Relaxed structures: I4/mmm Sr2TiO4(001) on Pnma BiCuS2(001)

5 cells of Sr2TiO4(001) on 3 of BiCuS2(001), with [010] along [010]; the film is strained by +0.3% and −4.5% in the plane and +1.6% along its normal. The learned potential PET-MAD placed the film on the substrate, for up to three pairs of terminations. DFT then relaxed up to 6 Å on each side of the interface, with the rest of the substrate held and the rest of the film rigid, and the same atoms of each slab alone.

The interface (24 Bi, 24 Cu, 60 O, 48 S, 30 Sr and 15 Ti atoms), relaxed in r2SCAN+rVV10:
201
Lattice="3.8918 0 0 0 18.536 0 0 0 60.48" pbc="T T F"
S 2.918 5.334 7.261
S 2.918 11.513 7.261
S 2.918 17.691 7.261
Cu 2.921 1.258 7.956
Cu 2.921 7.437 7.956
Cu 2.921 13.616 7.956
S 0.976 2.244 8.437
S 0.976 8.422 8.437
S 0.976 14.601 8.437
Bi 0.972 4.765 8.96
Bi 0.972 10.944 8.96
Bi 0.972 17.122 8.96
Bi 2.916 1.469 10.938
Bi 2.916 7.648 10.938
Bi 2.916 13.827 10.938
S 2.918 3.983 11.414
S 2.918 10.161 11.414
S 2.918 16.34 11.414
Cu 0.973 4.657 12.475
Cu 0.973 10.836 12.475
Cu 0.973 17.015 12.475
S 0.973 0.754 12.59
S 0.973 6.933 12.59
S 0.973 13.112 12.59
S 0.973 3.844 14.607
S 0.973 10.022 14.607
S 0.973 16.201 14.607
Cu 0.973 1.568 14.722
Cu 0.973 7.747 14.722
Cu 0.973 13.925 14.722
S 2.919 0.854 15.772
S 2.919 7.033 15.772
S 2.919 13.212 15.772
Bi 2.919 4.52 16.305
Bi 2.919 10.699 16.305
Bi 2.919 16.877 16.305
Bi 0.973 1.659 18.084
Bi 0.973 7.837 18.084
Bi 0.973 14.016 18.084
S 0.973 5.324 18.617
S 0.973 11.503 18.617
S 0.973 17.682 18.617
Cu 2.919 4.611 19.667
Cu 2.919 10.789 19.667
Cu 2.919 16.968 19.667
S 2.919 2.335 19.782
S 2.919 8.514 19.782
S 2.919 14.692 19.782
S 2.919 5.424 21.799
S 2.919 11.603 21.799
S 2.919 17.782 21.799
Cu 2.919 1.521 21.914
Cu 2.919 7.7 21.914
Cu 2.919 13.879 21.914
S 0.973 2.235 22.964
S 0.973 8.414 22.964
S 0.973 14.592 22.964
Bi 0.973 4.748 23.497
Bi 0.973 10.927 23.497
Bi 0.973 17.105 23.497
Bi 2.919 1.431 25.276
Bi 2.919 7.609 25.276
Bi 2.919 13.788 25.276
S 2.919 3.944 25.809
S 2.919 10.122 25.809
S 2.919 16.301 25.809
Cu 0.973 4.657 26.859
Cu 0.973 10.836 26.859
Cu 0.973 17.015 26.859
S 0.973 0.754 26.974
S 0.973 6.933 26.974
S 0.973 13.112 26.974
S 0.973 3.844 28.991
S 0.973 10.022 28.991
S 0.973 16.201 28.991
Cu 0.973 1.568 29.106
Cu 0.973 7.747 29.106
Cu 0.973 13.925 29.106
S 2.918 0.819 30.102
S 2.918 6.994 30.064
S 2.919 13.185 30.122
Bi 2.916 4.495 30.745
Bi 2.919 10.687 30.65
Bi 2.916 16.896 30.73
Bi 0.977 7.844 32.236
Bi 0.971 1.658 32.437
Bi 0.977 14.034 32.382
S 0.987 5.422 33.003
S 0.984 11.568 33.231
S 0.997 17.754 33.362
Cu 2.931 10.577 33.574
S 2.914 2.739 33.854
S 2.919 8.396 33.969
S 2.923 14.718 33.997
Cu 2.933 5.072 34.319
Cu 2.945 16.97 34.414
O 2.955 5.491 36.216
O 2.958 16.809 36.406
Sr 1.008 7.349 36.523
O 2.965 1.751 36.611
Sr 1.008 3.684 36.588
O 2.964 9.458 36.574
Sr 1.011 11.144 36.584
O 2.961 12.839 36.593
Sr 1.005 14.818 36.614
Sr 1.01 18.528 36.603
O 2.961 7.374 38.298
O 2.961 3.725 38.43
O 1.012 5.549 38.433
Ti 2.954 9.271 38.432
O 2.963 14.838 38.383
Ti 2.956 1.841 38.458
O 1.015 1.859 38.535
O 1.015 9.236 38.494
Ti 2.954 12.947 38.475
O 1.014 12.972 38.513
O 1.014 16.679 38.466
Ti 2.955 5.559 38.601
Ti 2.953 16.675 38.575
O 2.963 18.524 38.616
O 2.963 11.106 38.706
Sr 1.012 0.033 40.384
Sr 1.012 3.633 40.381
Sr 1.011 7.49 40.376
Sr 1.012 11.107 40.384
Sr 1.011 14.762 40.39
O 2.957 5.579 40.472
O 2.96 9.129 40.549
O 2.957 16.626 40.502
O 2.96 1.909 40.574
O 2.959 13.06 40.56
O 1.012 3.696 42.872
O 1.012 7.403 42.872
O 1.012 11.11 42.872
O 1.012 14.817 42.872
O 1.012 18.525 42.872
Sr 2.958 1.842 43.011
Sr 2.958 5.55 43.011
Sr 2.958 9.257 43.011
Sr 2.958 12.964 43.011
Sr 2.958 16.671 43.011
O 1.012 1.842 44.889
Ti 1.013 3.696 44.889
O 2.958 3.696 44.89
O 1.012 5.549 44.889
Ti 1.013 7.403 44.889
O 2.958 7.403 44.89
O 1.012 9.256 44.889
Ti 1.013 11.11 44.889
O 2.958 11.11 44.89
O 1.012 12.964 44.889
Ti 1.013 14.817 44.889
O 2.958 14.818 44.89
O 1.012 16.671 44.889
Ti 1.013 18.524 44.889
O 2.958 18.525 44.89
Sr 2.958 1.843 46.767
Sr 2.958 5.55 46.767
Sr 2.958 9.257 46.767
Sr 2.958 12.964 46.767
Sr 2.958 16.671 46.767
O 1.012 3.696 46.908
O 1.012 7.403 46.908
O 1.012 11.11 46.908
O 1.012 14.818 46.908
O 1.012 18.525 46.908
O 2.953 1.845 49.258
O 2.953 5.552 49.258
O 2.953 9.259 49.258
O 2.953 12.967 49.258
O 2.953 16.674 49.258
Sr 1.012 3.698 49.396
Sr 1.012 7.405 49.396
Sr 1.012 11.113 49.396
Sr 1.012 14.82 49.396
Sr 1.012 18.527 49.396
O 1.002 1.844 51.29
Ti 2.964 1.845 51.293
O 2.939 3.698 51.267
O 1.002 5.551 51.29
Ti 2.964 5.552 51.293
O 2.939 7.405 51.267
O 1.002 9.259 51.29
Ti 2.964 9.259 51.293
O 2.939 11.113 51.267
O 1.002 12.966 51.29
Ti 2.964 12.966 51.293
O 2.939 14.82 51.267
O 1.002 16.673 51.29
Ti 2.964 16.674 51.293
O 2.939 18.527 51.267
Sr 1.017 3.7 53.12
Sr 1.017 7.408 53.12
Sr 1.017 11.115 53.12
Sr 1.017 14.822 53.12
Sr 1.017 18.529 53.12
O 2.951 1.844 53.262
O 2.951 5.551 53.262
O 2.951 9.259 53.262
O 2.951 12.966 53.262
O 2.951 16.673 53.262

The strained slab of I4/mmm Sr2TiO4(001) alone (60 O, 30 Sr and 15 Ti atoms), relaxed in r2SCAN+rVV10:
105
Lattice="3.8918 0 0 0 18.536 0 0 0 30.24" pbc="T T F"
O 2.961 1.826 6.752
O 2.961 5.533 6.752
O 2.961 9.24 6.752
O 2.961 12.947 6.752
O 2.961 16.654 6.752
Sr 1.015 3.68 6.899
Sr 1.015 7.387 6.899
Sr 1.015 11.095 6.899
Sr 1.015 14.802 6.899
Sr 1.015 18.509 6.899
O 1.016 1.826 8.727
Ti 2.961 1.826 8.725
O 2.962 3.679 8.745
O 1.016 5.533 8.727
Ti 2.961 5.533 8.725
O 2.962 7.387 8.745
O 1.016 9.24 8.727
Ti 2.961 9.24 8.725
O 2.962 11.094 8.745
O 1.016 12.947 8.727
Ti 2.961 12.948 8.725
O 2.962 14.801 8.745
O 1.016 16.654 8.727
Ti 2.961 16.655 8.725
O 2.962 18.508 8.745
Sr 1.015 3.679 10.624
Sr 1.015 7.386 10.624
Sr 1.015 11.094 10.624
Sr 1.015 14.801 10.624
Sr 1.015 18.508 10.624
O 2.961 1.825 10.758
O 2.961 5.533 10.758
O 2.961 9.24 10.758
O 2.961 12.947 10.758
O 2.961 16.654 10.758
O 1.016 3.678 13.102
O 1.016 7.385 13.102
O 1.016 11.092 13.102
O 1.016 14.8 13.102
O 1.016 18.507 13.102
Sr 2.962 1.824 13.242
Sr 2.962 5.532 13.242
Sr 2.962 9.239 13.242
Sr 2.962 12.946 13.242
Sr 2.962 16.653 13.242
O 1.016 1.824 15.119
Ti 1.016 3.678 15.119
O 2.962 3.678 15.12
O 1.016 5.531 15.119
Ti 1.016 7.385 15.119
O 2.962 7.385 15.12
O 1.016 9.239 15.119
Ti 1.016 11.092 15.119
O 2.962 11.092 15.12
O 1.016 12.946 15.119
Ti 1.016 14.799 15.119
O 2.962 14.8 15.12
O 1.016 16.653 15.119
Ti 1.016 18.507 15.119
O 2.962 18.507 15.12
Sr 2.962 1.825 16.997
Sr 2.962 5.532 16.997
Sr 2.962 9.239 16.997
Sr 2.962 12.946 16.997
Sr 2.962 16.653 16.997
O 1.016 3.678 17.138
O 1.016 7.385 17.138
O 1.016 11.092 17.138
O 1.016 14.8 17.138
O 1.016 18.507 17.138
O 2.957 1.827 19.488
O 2.957 5.534 19.488
O 2.957 9.242 19.488
O 2.957 12.949 19.488
O 2.957 16.656 19.488
Sr 1.016 3.68 19.626
Sr 1.016 7.387 19.626
Sr 1.016 11.095 19.626
Sr 1.016 14.802 19.626
Sr 1.016 18.509 19.626
O 1.006 1.826 21.52
Ti 2.968 1.827 21.523
O 2.943 3.68 21.497
O 1.006 5.534 21.52
Ti 2.968 5.534 21.523
O 2.943 7.388 21.497
O 1.006 9.241 21.52
Ti 2.968 9.241 21.523
O 2.943 11.095 21.497
O 1.006 12.948 21.52
Ti 2.968 12.949 21.523
O 2.943 14.802 21.497
O 1.006 16.655 21.52
Ti 2.968 16.656 21.523
O 2.943 18.509 21.497
Sr 1.02 3.683 23.35
Sr 1.02 7.39 23.35
Sr 1.02 11.097 23.35
Sr 1.02 14.804 23.35
Sr 1.02 18.511 23.35
O 2.955 1.826 23.492
O 2.955 5.534 23.492
O 2.955 9.241 23.492
O 2.955 12.948 23.492
O 2.955 16.655 23.492
